Relaxed structures from a DFT study of an adlayer of RuCp on Ru/Si-terminated CsCl-type RuSi(110)

They can include metastable forms and reference structures, such as a clean host or a free molecule. Learned potentials proposed many of the starting structures, and made any amorphous part.

A slab (C5H5Ru33Si32), relaxed in rev-vdW-DF2 with the first 32 atoms held:
75
Lattice="10.1525 0 0 -3.3842 9.5719 0 0 0 25" pbc="T T F"
Ru 0.846 1.196 6
Si 3.384 1.196 6
Ru 5.922 1.196 6
Si 8.46 1.196 6
Si 0 3.59 6
Ru 2.538 3.59 6
Si 5.076 3.59 6
Ru 7.614 3.59 6
Ru -0.846 5.982 6
Si 1.692 5.982 6
Ru 4.23 5.982 6
Si 6.768 5.982 6
Si -1.692 8.375 6
Ru 0.846 8.375 6
Si 3.384 8.375 6
Ru 5.922 8.375 6
Si 0 0 8.072
Ru 2.538 0 8.072
Si 5.076 0 8.072
Ru 7.614 0 8.072
Ru -0.846 2.393 8.072
Si 1.692 2.393 8.072
Ru 4.23 2.393 8.072
Si 6.768 2.393 8.072
Si -1.692 4.786 8.072
Ru 0.846 4.786 8.072
Si 3.384 4.786 8.072
Ru 5.922 4.786 8.072
Ru -2.538 7.179 8.072
Si 0 7.179 8.072
Ru 2.538 7.179 8.072
Si 5.076 7.179 8.072
Ru 0.84 1.202 10.11
Ru 5.927 1.193 10.079
Ru 2.56 3.572 10.087
Ru 7.611 3.595 10.077
Ru -0.838 5.977 10.105
Ru 4.222 5.985 10.111
Ru 0.839 8.377 10.077
Ru 5.927 8.371 10.089
Si 3.382 1.189 10.187
Si 8.459 1.19 10.167
Si 0.007 3.596 10.197
Si 5.082 3.594 10.189
Si 1.689 5.974 10.198
Si 6.772 5.983 10.182
Si -1.691 8.372 10.181
Si 3.39 8.38 10.167
Ru 9.225 2.388 12.121
Ru 0.873 4.768 12.143
Ru 5.943 4.796 12.127
Ru 7.605 7.186 12.128
Ru 2.516 7.259 12.122
Ru -0.849 9.551 12.127
Ru 4.238 9.568 12.119
Si 5.084 0.081 12.247
Ru 4.23 2.393 12.166
Si 6.696 2.36 12.246
Si 1.48 2.247 12.329
Si -1.648 4.808 12.256
Si 3.454 5.04 12.334
Si -0.006 7.132 12.256
Si 5.081 7.204 12.304
Si 6.747 9.56 12.303
Ru 2.797 3.407 13.93
H 0.678 4.925 15.446
H 0.68 2.228 15.641
C 1.55 4.298 15.613
C 1.553 2.873 15.702
C 2.901 4.748 15.709
H 3.235 5.781 15.655
C 2.912 2.439 15.919
C 3.745 3.597 15.923
H 3.24 1.411 16.047
H 4.824 3.613 16.055

A slab (C5H5Ru33Si32), relaxed in rev-vdW-DF2 with the first 32 atoms held:
75
Lattice="10.1525 0 0 -3.3842 9.5719 0 0 0 25" pbc="T T F"
Ru 0.846 1.196 6
Si 3.384 1.196 6
Ru 5.922 1.196 6
Si 8.46 1.196 6
Si 0 3.59 6
Ru 2.538 3.59 6
Si 5.076 3.59 6
Ru 7.614 3.59 6
Ru -0.846 5.982 6
Si 1.692 5.982 6
Ru 4.23 5.982 6
Si 6.768 5.982 6
Si -1.692 8.375 6
Ru 0.846 8.375 6
Si 3.384 8.375 6
Ru 5.922 8.375 6
Si 0 0 8.072
Ru 2.538 0 8.072
Si 5.076 0 8.072
Ru 7.614 0 8.072
Ru -0.846 2.393 8.072
Si 1.692 2.393 8.072
Ru 4.23 2.393 8.072
Si 6.768 2.393 8.072
Si -1.692 4.786 8.072
Ru 0.846 4.786 8.072
Si 3.384 4.786 8.072
Ru 5.922 4.786 8.072
Ru -2.538 7.179 8.072
Si 0 7.179 8.072
Ru 2.538 7.179 8.072
Si 5.076 7.179 8.072
Ru 0.849 1.194 10.081
Ru 5.917 1.203 10.111
Ru 2.535 3.595 10.077
Ru 7.637 3.574 10.087
Ru -0.854 5.987 10.111
Ru 4.238 5.977 10.105
Ru 0.852 8.372 10.088
Ru 5.916 8.377 10.077
Si 3.381 1.19 10.167
Si 8.457 1.19 10.188
Si 0.006 3.595 10.187
Si 5.083 3.595 10.197
Si 1.696 5.983 10.181
Si 6.765 5.974 10.197
Si -1.687 8.38 10.167
Si 3.385 8.371 10.181
Ru 4.148 2.388 12.121
Ru 0.866 4.796 12.127
Ru 5.948 4.767 12.143
Ru 2.529 7.186 12.128
Ru -2.561 7.258 12.121
Ru 4.228 9.55 12.127
Ru -0.84 9.568 12.119
Si 0.006 0.083 12.248
Si 1.617 2.359 12.248
Ru 9.3 2.398 12.169
Si 6.554 2.243 12.332
Si 3.427 4.807 12.255
Si -1.623 5.038 12.33
Si 5.07 7.131 12.255
Si 0.005 7.205 12.305
Si 1.669 9.559 12.305
Ru 7.87 3.41 13.932
H 5.68 4.9 15.382
H 5.757 2.208 15.633
C 6.567 4.302 15.574
H -1.945 5.834 15.61
C 6.61 2.88 15.695
C 7.903 4.793 15.683
C 7.976 2.49 15.944
C 8.775 3.672 15.938
H 8.331 1.475 16.1
H -0.302 3.723 16.086

A slab (C10H10Ru34Si32), relaxed in rev-vdW-DF2 with the first 32 atoms held:
86
Lattice="10.1525 0 0 -3.3842 9.5719 0 0 0 25" pbc="T T F"
Ru 0.846 1.196 6
Si 3.384 1.196 6
Ru 5.922 1.196 6
Si 8.46 1.196 6
Si 0 3.59 6
Ru 2.538 3.59 6
Si 5.076 3.59 6
Ru 7.614 3.59 6
Ru -0.846 5.982 6
Si 1.692 5.982 6
Ru 4.23 5.982 6
Si 6.768 5.982 6
Si -1.692 8.375 6
Ru 0.846 8.375 6
Si 3.384 8.375 6
Ru 5.922 8.375 6
Si 0 0 8.072
Ru 2.538 0 8.072
Si 5.076 0 8.072
Ru 7.614 0 8.072
Ru -0.846 2.393 8.072
Si 1.692 2.393 8.072
Ru 4.23 2.393 8.072
Si 6.768 2.393 8.072
Si -1.692 4.786 8.072
Ru 0.846 4.786 8.072
Si 3.384 4.786 8.072
Ru 5.922 4.786 8.072
Ru -2.538 7.179 8.072
Si 0 7.179 8.072
Ru 2.538 7.179 8.072
Si 5.076 7.179 8.072
Ru 0.846 1.196 10.113
Ru 5.925 1.199 10.116
Ru 2.536 3.587 10.073
Ru 7.593 3.61 10.1
Ru -0.844 5.986 10.116
Ru 4.23 5.982 10.079
Ru 0.872 8.362 10.1
Ru 5.924 8.377 10.073
Si 3.372 1.189 10.193
Si 8.469 1.2 10.194
Si -0.003 3.575 10.193
Si 5.069 3.59 10.174
Si 1.695 5.976 10.174
Si 6.761 5.986 10.173
Si -1.691 8.384 10.194
Si 3.39 8.369 10.173
Ru 4.201 2.439 12.12
Ru 9.284 2.401 12.141
Ru 0.899 4.774 12.12
Ru 7.552 7.181 12.121
Ru 4.253 9.514 12.121
Ru -0.831 9.553 12.141
Ru 5.922 4.777 12.167
Si 3.436 4.859 12.233
Si 5.015 7.093 12.239
Ru 2.53 7.175 12.167
Si 0.031 0.044 12.269
Si 5.107 0.163 12.291
Si 6.727 2.212 12.307
Si 1.655 2.34 12.272
Si -1.549 4.87 12.291
Si -0.157 7.08 12.307
Ru 7.358 3.767 13.995
Ru 1.098 8.194 13.995
H 2.275 0.24 15.234
H -0.534 2.224 15.233
H 4.806 1.115 15.537
C 8.757 2.828 15.505
H -0.55 4.902 15.534
C -0.253 9.201 15.506
H 7.116 1.313 15.637
H -1.136 7.149 15.636
C 4.475 0.088 15.665
C 7.428 2.351 15.713
C -1.409 4.248 15.663
C -0.261 7.788 15.712
C 7.408 4.647 16.032
C 1.912 8.533 16.032
C 6.595 3.474 16.06
C 1.075 7.375 16.059
H 7.075 5.66 16.245
H 2.978 8.555 16.245
H 5.535 3.439 16.301
H 1.394 6.364 16.299

A slab (C10H10Ru34Si32), relaxed in rev-vdW-DF2 with the first 32 atoms held:
86
Lattice="10.1525 0 0 -3.3842 9.5719 0 0 0 25" pbc="T T F"
Ru 0.846 1.196 6
Si 3.384 1.196 6
Ru 5.922 1.196 6
Si 8.46 1.196 6
Si 0 3.59 6
Ru 2.538 3.59 6
Si 5.076 3.59 6
Ru 7.614 3.59 6
Ru -0.846 5.982 6
Si 1.692 5.982 6
Ru 4.23 5.982 6
Si 6.768 5.982 6
Si -1.692 8.375 6
Ru 0.846 8.375 6
Si 3.384 8.375 6
Ru 5.922 8.375 6
Si 0 0 8.072
Ru 2.538 0 8.072
Si 5.076 0 8.072
Ru 7.614 0 8.072
Ru -0.846 2.393 8.072
Si 1.692 2.393 8.072
Ru 4.23 2.393 8.072
Si 6.768 2.393 8.072
Si -1.692 4.786 8.072
Ru 0.846 4.786 8.072
Si 3.384 4.786 8.072
Ru 5.922 4.786 8.072
Ru -2.538 7.179 8.072
Si 0 7.179 8.072
Ru 2.538 7.179 8.072
Si 5.076 7.179 8.072
Ru 0.846 1.211 10.112
Ru 5.909 1.21 10.073
Ru 2.578 3.592 10.098
Ru 7.616 3.593 10.072
Ru -0.829 5.973 10.093
Ru 4.234 6 10.116
Ru 0.843 8.377 10.077
Ru 5.929 8.382 10.097
Si 3.373 1.192 10.178
Si 8.454 1.194 10.175
Si 0.011 3.591 10.194
Si 5.088 3.577 10.194
Si 1.677 5.982 10.199
Si 6.789 5.979 10.193
Si -1.694 8.361 10.194
Si 3.382 8.402 10.188
Ru 7.601 0.033 12.127
Ru 9.241 2.403 12.121
Ru 5.944 4.745 12.123
Ru 0.858 4.755 12.142
Ru -2.53 7.163 12.136
Ru 2.5 7.248 12.129
Ru -0.837 9.556 12.118
Si 5.103 0.076 12.229
Ru 4.186 2.372 12.187
Si -1.663 4.823 12.246
Si 3.383 4.95 12.211
Si 5.02 7.087 12.224
Si 6.68 2.325 12.263
Si -0.035 7.109 12.268
Si 0.025 0.042 12.357
Si 1.49 2.248 12.396
Ru 2.819 3.471 13.971
Ru 5.781 8.26 14.06
H 1.099 0.403 15.254
H 0.796 5.245 15.333
H 3.387 6.013 15.337
C -3.099 9.312 15.541
C 1.648 4.609 15.559
C 3.018 5.014 15.56
C 9.064 0.117 15.746
H 8.65 1.119 15.66
H -2.066 7.321 15.67
C 1.603 3.211 15.835
C 7.173 7.902 15.759
H 0.701 2.607 15.895
C 3.826 3.869 15.902
H 4.909 3.854 16.001
C 2.95 2.754 16.069
C 5.88 7.399 16.101
C 4.953 8.503 16.09
H 3.245 1.74 16.327
H 5.645 6.365 16.34
H 3.892 8.45 16.318

A slab (C10H10Ru34Si32), relaxed in rev-vdW-DF2 with the first 32 atoms held:
86
Lattice="10.1525 0 0 -3.3842 9.5719 0 0 0 25" pbc="T T F"
Ru 0.846 1.196 6
Si 3.384 1.196 6
Ru 5.922 1.196 6
Si 8.46 1.196 6
Si 0 3.59 6
Ru 2.538 3.59 6
Si 5.076 3.59 6
Ru 7.614 3.59 6
Ru -0.846 5.982 6
Si 1.692 5.982 6
Ru 4.23 5.982 6
Si 6.768 5.982 6
Si -1.692 8.375 6
Ru 0.846 8.375 6
Si 3.384 8.375 6
Ru 5.922 8.375 6
Si 0 0 8.072
Ru 2.538 0 8.072
Si 5.076 0 8.072
Ru 7.614 0 8.072
Ru -0.846 2.393 8.072
Si 1.692 2.393 8.072
Ru 4.23 2.393 8.072
Si 6.768 2.393 8.072
Si -1.692 4.786 8.072
Ru 0.846 4.786 8.072
Si 3.384 4.786 8.072
Ru 5.922 4.786 8.072
Ru -2.538 7.179 8.072
Si 0 7.179 8.072
Ru 2.538 7.179 8.072
Si 5.076 7.179 8.072
Ru 0.848 1.18 10.092
Ru 5.93 1.191 10.082
Ru 2.528 3.592 10.083
Si 5.094 3.624 10.147
Ru 7.61 3.606 10.089
Ru -0.835 5.975 10.116
Ru 4.24 5.986 10.091
Ru 0.836 8.37 10.096
Ru 5.911 8.383 10.117
Si 3.368 1.163 10.153
Si 8.448 1.188 10.171
Si 0.007 3.595 10.171
Si 1.695 5.97 10.179
Si 6.772 5.989 10.202
Si -1.696 8.369 10.203
Si 3.38 8.383 10.179
Ru 4.235 2.398 12.034
Ru 2.543 0 12.149
Ru 9.298 2.39 12.092
Ru 0.838 4.786 12.148
Ru 5.918 4.789 12.144
Ru -2.537 7.18 12.148
Ru 2.539 7.168 12.114
Ru 4.231 9.565 12.149
Si 1.657 2.365 12.24
Si 6.787 2.413 12.257
Si -1.688 4.79 12.279
Si 3.39 4.795 12.311
Si -0.005 7.167 12.277
Si 5.079 7.187 12.271
Si 1.68 9.535 12.294
Si 6.76 9.565 12.281
Ru 5.448 1.583 14.174
Ru 2.979 3.136 14.177
H 4.457 9.295 14.648
H 0.621 5.033 14.659
H 0.271 2.367 15.032
C 7.112 0.37 15.134
H 8.114 2.383 15.125
C 1.321 4.352 15.141
C 7.27 1.764 15.419
C 1.123 2.954 15.372
H 2.006 8.554 15.551
C 2.443 9.547 15.636
C 2.601 4.697 15.69
H 3.063 5.681 15.656
C 6.151 2.196 16.199
C 2.212 2.464 16.16
C 5.261 1.09 16.339
C 3.121 3.543 16.366
H 2.303 1.444 16.522
H 6.029 3.199 16.597
H 4.333 1.069 16.899
H 4.031 3.521 16.955

A slab (C10H10Ru34Si32), relaxed in rev-vdW-DF2 with the first 32 atoms held:
86
Lattice="10.1525 0 0 -3.3842 9.5719 0 0 0 25" pbc="T T F"
Ru 0.846 1.196 6
Si 3.384 1.196 6
Ru 5.922 1.196 6
Si 8.46 1.196 6
Si 0 3.59 6
Ru 2.538 3.59 6
Si 5.076 3.59 6
Ru 7.614 3.59 6
Ru -0.846 5.982 6
Si 1.692 5.982 6
Ru 4.23 5.982 6
Si 6.768 5.982 6
Si -1.692 8.375 6
Ru 0.846 8.375 6
Si 3.384 8.375 6
Ru 5.922 8.375 6
Si 0 0 8.072
Ru 2.538 0 8.072
Si 5.076 0 8.072
Ru 7.614 0 8.072
Ru -0.846 2.393 8.072
Si 1.692 2.393 8.072
Ru 4.23 2.393 8.072
Si 6.768 2.393 8.072
Si -1.692 4.786 8.072
Ru 0.846 4.786 8.072
Si 3.384 4.786 8.072
Ru 5.922 4.786 8.072
Ru -2.538 7.179 8.072
Si 0 7.179 8.072
Ru 2.538 7.179 8.072
Si 5.076 7.179 8.072
Ru 0.829 1.205 10.073
Ru 5.907 1.185 10.116
Ru 2.535 3.592 10.077
Ru 7.625 3.551 10.098
Ru -0.86 5.977 10.112
Ru 4.245 5.969 10.094
Ru 0.84 8.367 10.097
Ru 5.919 8.372 10.072
Si 3.359 1.19 10.189
Si 8.476 1.189 10.191
Si 0.001 3.602 10.178
Si 5.071 3.603 10.198
Si 1.705 5.99 10.195
Si 6.771 5.971 10.193
Si -1.693 8.382 10.175
Si 3.394 8.357 10.194
Ru 2.501 0.001 12.127
Ru 4.154 2.405 12.13
Ru 0.865 4.782 12.118
Ru 5.955 4.784 12.141
Ru 2.555 7.178 12.136
Ru 7.583 7.237 12.12
Ru 4.28 9.567 12.121
Si 5.151 0.084 12.229
Si 1.63 2.342 12.228
Si 6.614 2.338 12.212
Ru -0.842 2.441 12.186
Si 5.051 7.139 12.247
Si 0.037 0.106 12.263
Si 3.437 4.842 12.268
Si -1.623 5.022 12.393
Si -0.031 7.137 12.356
Ru 7.822 3.363 13.972
Ru 0.89 8.551 14.058
H 5.597 2.008 15.34
H 5.479 4.707 15.314
H 0.036 5.993 15.261
C 6.357 4.111 15.547
C 0.365 6.991 15.544
C 6.421 2.684 15.561
H 2.596 6.738 15.669
H -1.56 8.168 15.67
C 7.663 4.612 15.824
C 1.726 7.383 15.759
C -0.476 8.14 15.751
C 7.765 2.297 15.911
H 7.941 5.662 15.874
H 8.132 1.279 16.02
C 8.534 3.49 16.071
C 1.736 8.771 16.096
C 0.374 9.243 16.087
H 3.428 0.682 16.312
H -0.565 3.543 16.333
H 2.618 9.361 16.331

A slab (C15H15Ru35Si32), relaxed in rev-vdW-DF2 with the first 32 atoms held:
97
Lattice="10.1525 0 0 -3.3842 9.5719 0 0 0 25" pbc="T T F"
Ru 0.846 1.196 6
Si 3.384 1.196 6
Ru 5.922 1.196 6
Si 8.46 1.196 6
Si 0 3.59 6
Ru 2.538 3.59 6
Si 5.076 3.59 6
Ru 7.614 3.59 6
Ru -0.846 5.982 6
Si 1.692 5.982 6
Ru 4.23 5.982 6
Si 6.768 5.982 6
Si -1.692 8.375 6
Ru 0.846 8.375 6
Si 3.384 8.375 6
Ru 5.922 8.375 6
Si 0 0 8.072
Ru 2.538 0 8.072
Si 5.076 0 8.072
Ru 7.614 0 8.072
Ru -0.846 2.393 8.072
Si 1.692 2.393 8.072
Ru 4.23 2.393 8.072
Si 6.768 2.393 8.072
Si -1.692 4.786 8.072
Ru 0.846 4.786 8.072
Si 3.384 4.786 8.072
Ru 5.922 4.786 8.072
Ru -2.538 7.179 8.072
Si 0 7.179 8.072
Ru 2.538 7.179 8.072
Si 5.076 7.179 8.072
Ru 0.852 1.195 10.086
Ru 5.918 1.187 10.09
Ru 2.498 3.603 10.101
Si 5.075 3.57 10.148
Ru 7.587 3.571 10.057
Ru 4.237 5.944 10.059
Ru -0.853 6.009 10.057
Ru 0.849 8.395 10.093
Ru 5.956 8.352 10.131
Si 3.396 1.205 10.152
Si 8.461 1.196 10.182
Si -0.036 3.623 10.2
Si 1.676 6.001 10.195
Si 6.783 5.976 10.181
Si -1.685 8.379 10.181
Si 3.408 8.376 10.178
Ru 7.609 0.012 12.14
Si 1.666 2.397 12.136
Ru 4.213 2.407 12.09
Ru 9.286 2.407 12.125
Ru 0.821 4.817 12.149
Si 3.394 4.81 12.136
Ru 5.989 4.805 12.114
Ru 2.611 7.199 12.111
Ru -0.859 9.533 12.132
Si 6.771 2.415 12.243
Ru -2.444 7.11 12.232
Si 5.065 0.001 12.27
Si 0.112 7.274 12.437
Si 6.701 9.519 12.451
Si 5.145 7.289 12.618
Si 8.387 4.67 12.698
Ru -0.87 6.155 14.332
Ru 6.481 6.222 14.422
Ru -2.192 8.634 14.406
H 1.494 4.26 14.501
H 2.21 1.931 14.647
H 3.593 5.518 14.571
H -0.475 1.542 14.816
H 5.299 3.462 14.921
H 1.985 6.898 14.971
C 0.874 4.937 15.086
C 1.704 1.15 15.204
C 4.483 5.532 15.19
C 0.297 0.95 15.309
C 5.382 4.445 15.378
C 1.167 6.311 15.384
H -0.759 3.586 15.832
C -0.301 4.571 15.819
C 4.948 6.651 15.948
C 2.357 0.141 15.967
H 4.436 7.606 16.03
H 3.435 0.047 16.065
C -3.315 9.403 16.165
C 6.408 4.881 16.262
C 0.22 6.766 16.331
H 5.864 9.045 16.479
H 7.235 4.267 16.601
C -0.701 5.709 16.585
C 6.146 6.24 16.622
C -2.04 8.91 16.591
H 0.234 7.734 16.813
H -1.509 5.741 17.307
H 6.714 6.836 17.326
H -1.869 8.103 17.293

A slab (C15H15Ru35Si32), relaxed in rev-vdW-DF2 with the first 32 atoms held:
97
Lattice="10.1525 0 0 -3.3842 9.5719 0 0 0 25" pbc="T T F"
Ru 0.846 1.196 6
Si 3.384 1.196 6
Ru 5.922 1.196 6
Si 8.46 1.196 6
Si 0 3.59 6
Ru 2.538 3.59 6
Si 5.076 3.59 6
Ru 7.614 3.59 6
Ru -0.846 5.982 6
Si 1.692 5.982 6
Ru 4.23 5.982 6
Si 6.768 5.982 6
Si -1.692 8.375 6
Ru 0.846 8.375 6
Si 3.384 8.375 6
Ru 5.922 8.375 6
Si 0 0 8.072
Ru 2.538 0 8.072
Si 5.076 0 8.072
Ru 7.614 0 8.072
Ru -0.846 2.393 8.072
Si 1.692 2.393 8.072
Ru 4.23 2.393 8.072
Si 6.768 2.393 8.072
Si -1.692 4.786 8.072
Ru 0.846 4.786 8.072
Si 3.384 4.786 8.072
Ru 5.922 4.786 8.072
Ru -2.538 7.179 8.072
Si 0 7.179 8.072
Ru 2.538 7.179 8.072
Si 5.076 7.179 8.072
Ru 0.862 8.395 10.029
Ru 0.876 1.185 10.14
Ru 5.903 1.231 10.09
Ru 2.563 3.599 10.06
Ru 7.633 3.579 10.099
Ru -0.842 5.972 10.111
Si 1.693 6.022 10.137
Ru 4.224 6.039 10.097
Ru 5.933 8.416 10.081
Si 3.372 1.183 10.182
Si 8.45 1.2 10.205
Si 0.012 3.559 10.193
Si 5.037 3.563 10.151
Si 6.743 5.989 10.173
Si -1.697 8.319 10.193
Si 3.379 8.387 10.192
Ru 7.578 0.016 12.109
Ru 4.188 2.332 12.143
Ru 5.841 4.712 12.069
Ru 0.948 4.762 12.07
Ru 2.438 7.2 12.12
Ru 7.507 7.153 12.14
Ru -0.791 9.391 12.136
Si 5.104 0.012 12.2
Ru -0.797 2.412 12.175
Si 6.775 2.357 12.227
Si 8.343 4.757 12.218
Si 0.068 0.045 12.329
Si 1.695 2.151 12.32
Si 3.361 4.747 12.337
Si 4.901 6.981 12.423
Si -0.169 6.874 12.51
Ru 5.716 8.452 14.049
Ru 2.12 3.651 14.179
Ru -0.462 4.857 14.239
H 4.956 2.558 14.609
H 6.766 5.306 14.661
H 6.945 0.607 15.13
H 2.863 0.922 15.124
C 4.036 2.835 15.12
H -1.729 7.35 15.122
C 7.703 5.238 15.212
H 9.496 1.497 15.343
C 2.941 1.966 15.423
C 7.801 0.024 15.46
C -1.562 6.33 15.455
C 9.145 0.498 15.596
C 3.716 4.132 15.636
H 4.339 5.021 15.556
H 7.831 3.068 15.763
C 8.27 4.063 15.787
H 3.512 7.576 15.834
C 4.393 8.216 15.836
C 6.572 8.979 16.056
C 2.001 2.688 16.217
C -0.448 5.833 16.209
C 5.726 7.831 16.205
C 2.471 4.031 16.347
H -2.524 9.037 16.309
C -0.665 4.434 16.434
H 1.101 2.256 16.643
H 0.384 6.431 16.573
H 6.027 6.86 16.587
H 2.012 4.831 16.92
H -0.055 3.781 17.043

A slab (C20H20Ru36Si32), relaxed in rev-vdW-DF2 with the first 32 atoms held:
108
Lattice="10.1525 0 0 -3.3842 9.5719 0 0 0 25" pbc="T T F"
Ru 0.846 1.196 6
Si 3.384 1.196 6
Ru 5.922 1.196 6
Si 8.46 1.196 6
Si 0 3.59 6
Ru 2.538 3.59 6
Si 5.076 3.59 6
Ru 7.614 3.59 6
Ru -0.846 5.982 6
Si 1.692 5.982 6
Ru 4.23 5.982 6
Si 6.768 5.982 6
Si -1.692 8.375 6
Ru 0.846 8.375 6
Si 3.384 8.375 6
Ru 5.922 8.375 6
Si 0 0 8.072
Ru 2.538 0 8.072
Si 5.076 0 8.072
Ru 7.614 0 8.072
Ru -0.846 2.393 8.072
Si 1.692 2.393 8.072
Ru 4.23 2.393 8.072
Si 6.768 2.393 8.072
Si -1.692 4.786 8.072
Ru 0.846 4.786 8.072
Si 3.384 4.786 8.072
Ru 5.922 4.786 8.072
Ru -2.538 7.179 8.072
Si 0 7.179 8.072
Ru 2.538 7.179 8.072
Si 5.076 7.179 8.072
Ru 0.864 1.189 10.089
Ru 5.936 1.183 10.089
Ru 2.534 3.596 10.098
Ru 7.608 3.592 10.098
Ru -0.832 5.969 10.088
Ru 4.248 5.975 10.088
Ru 0.84 8.378 10.098
Ru 5.919 8.382 10.098
Si 3.399 1.208 10.185
Si 8.466 1.196 10.188
Si -0.007 3.571 10.185
Si 5.077 3.584 10.188
Si 1.697 5.983 10.187
Si 6.783 5.994 10.184
Si -1.691 8.37 10.187
Si 3.377 8.357 10.185
Ru 4.237 2.408 12.12
Ru 9.293 2.379 12.12
Ru -2.53 7.194 12.119
Ru 2.525 7.164 12.119
Ru 7.522 0.029 12.178
Ru 2.478 0.074 12.178
Ru 0.753 4.817 12.177
Ru 5.862 4.862 12.177
Si 1.708 2.582 12.296
Si 6.798 2.619 12.268
Si 3.178 4.679 12.271
Si 8.286 4.704 12.297
Si 0.032 7.406 12.269
Si 5.094 7.368 12.297
Si 1.518 9.491 12.299
Si 6.563 9.465 12.272
Ru 0.957 1.056 13.979
Ru 6.092 1.14 13.979
Ru 4.34 5.84 13.979
Ru -0.677 5.923 13.979
H 3.523 2.244 14.816
H -0.941 3.109 14.815
H 6.908 7.033 14.811
H 2.439 7.893 14.812
H 8.51 0.534 15.137
H 5.717 3.764 15.137
H 1.742 5.317 15.14
H -1.048 8.549 15.135
C 4.462 1.926 15.26
C -0.328 2.33 15.26
C -2.307 6.713 15.256
C 3.054 7.116 15.257
C -1.141 7.513 15.448
C 9.457 0.965 15.45
C 5.626 2.728 15.45
C 2.689 5.75 15.451
H 7.485 4.535 15.648
H 4.989 8.182 15.644
C 4.775 0.6 15.69
C 1.027 2.477 15.691
H 1.609 3.391 15.654
C 8.155 5.386 15.687
C 4.409 7.266 15.685
H 0.723 9.318 15.653
C 0.398 0.291 16.068
C 6.626 1.921 16.067
C 3.784 5.08 16.07
C -0.144 6.704 16.068
C 6.115 0.602 16.204
C 1.472 1.213 16.204
C -0.658 5.386 16.203
C 4.856 6.005 16.203
H 7.605 2.259 16.389
H 3.794 4.046 16.394
H 0.835 7.04 16.391
H -2.978 8.827 16.389
H 2.433 1.014 16.668
H -0.153 4.545 16.668
H 5.818 5.809 16.667
H 3.239 9.334 16.668

A slab (C20H20Ru36Si32), relaxed in rev-vdW-DF2 with the first 32 atoms held:
108
Lattice="10.1525 0 0 -3.3842 9.5719 0 0 0 25" pbc="T T F"
Ru 0.846 1.196 6
Si 3.384 1.196 6
Ru 5.922 1.196 6
Si 8.46 1.196 6
Si 0 3.59 6
Ru 2.538 3.59 6
Si 5.076 3.59 6
Ru 7.614 3.59 6
Ru -0.846 5.982 6
Si 1.692 5.982 6
Ru 4.23 5.982 6
Si 6.768 5.982 6
Si -1.692 8.375 6
Ru 0.846 8.375 6
Si 3.384 8.375 6
Ru 5.922 8.375 6
Si 0 0 8.072
Ru 2.538 0 8.072
Si 5.076 0 8.072
Ru 7.614 0 8.072
Ru -0.846 2.393 8.072
Si 1.692 2.393 8.072
Ru 4.23 2.393 8.072
Si 6.768 2.393 8.072
Si -1.692 4.786 8.072
Ru 0.846 4.786 8.072
Si 3.384 4.786 8.072
Ru 5.922 4.786 8.072
Ru -2.538 7.179 8.072
Si 0 7.179 8.072
Ru 2.538 7.179 8.072
Si 5.076 7.179 8.072
Ru 0.859 1.182 10.09
Ru 5.94 1.188 10.089
Ru 2.53 3.59 10.099
Ru 7.609 3.595 10.099
Ru -0.829 5.974 10.088
Ru 4.243 5.967 10.087
Ru 0.842 8.38 10.099
Ru 5.915 8.377 10.099
Si 3.391 1.197 10.188
Si 8.476 1.21 10.186
Si 0.002 3.585 10.189
Si 5.07 3.572 10.184
Si 1.708 5.996 10.182
Si 6.775 5.986 10.186
Si -1.697 8.358 10.184
Si 3.387 8.371 10.186
Ru -0.837 2.413 12.122
Ru 4.22 2.384 12.12
Ru 2.55 7.196 12.117
Ru 7.605 7.169 12.119
Ru 2.45 0.033 12.178
Ru 7.554 0.078 12.178
Ru 5.83 4.825 12.177
Ru 0.79 4.869 12.177
Si 1.723 2.624 12.271
Si 6.786 2.59 12.298
Si 3.212 4.708 12.293
Si 8.255 4.684 12.267
Si 0.021 7.372 12.303
Si 5.112 7.412 12.274
Si 1.491 9.469 12.27
Si 6.596 9.496 12.296
Ru 1.02 1.139 13.98
Ru 6.039 1.06 13.98
Ru -0.735 5.837 13.979
Ru 4.401 5.923 13.98
H 8.599 2.229 14.818
H 4.124 3.103 14.808
H 1.831 7.043 14.808
H -2.622 7.901 14.818
H 3.443 0.524 15.138
H 0.633 3.759 15.135
H 6.814 5.33 15.128
H 4.035 8.549 15.137
C -0.613 1.916 15.262
C 4.744 2.331 15.254
C 2.767 6.719 15.253
C -2.014 7.118 15.26
C 7.762 5.754 15.447
C 3.936 7.513 15.449
C 4.387 0.963 15.45
C 0.548 2.724 15.451
H 6.672 3.408 15.642
H 2.398 4.54 15.638
C 9.86 0.592 15.694
C 6.097 2.49 15.684
C 3.071 5.39 15.682
C -0.659 7.255 15.694
H -0.071 8.166 15.663
H 5.811 9.308 15.659
C 5.486 0.3 16.071
C 1.553 1.922 16.066
C -1.302 5.071 16.063
C 4.929 6.7 16.07
C 1.049 0.6 16.204
C 6.552 1.231 16.203
C 4.409 5.383 16.202
C -0.222 5.986 16.205
H 2.531 2.264 16.384
H -1.301 4.034 16.379
H 5.909 7.032 16.395
H 2.117 8.837 16.395
H 7.514 1.042 16.668
H 4.909 4.54 16.668
H 0.736 5.782 16.672
H -1.823 9.335 16.668
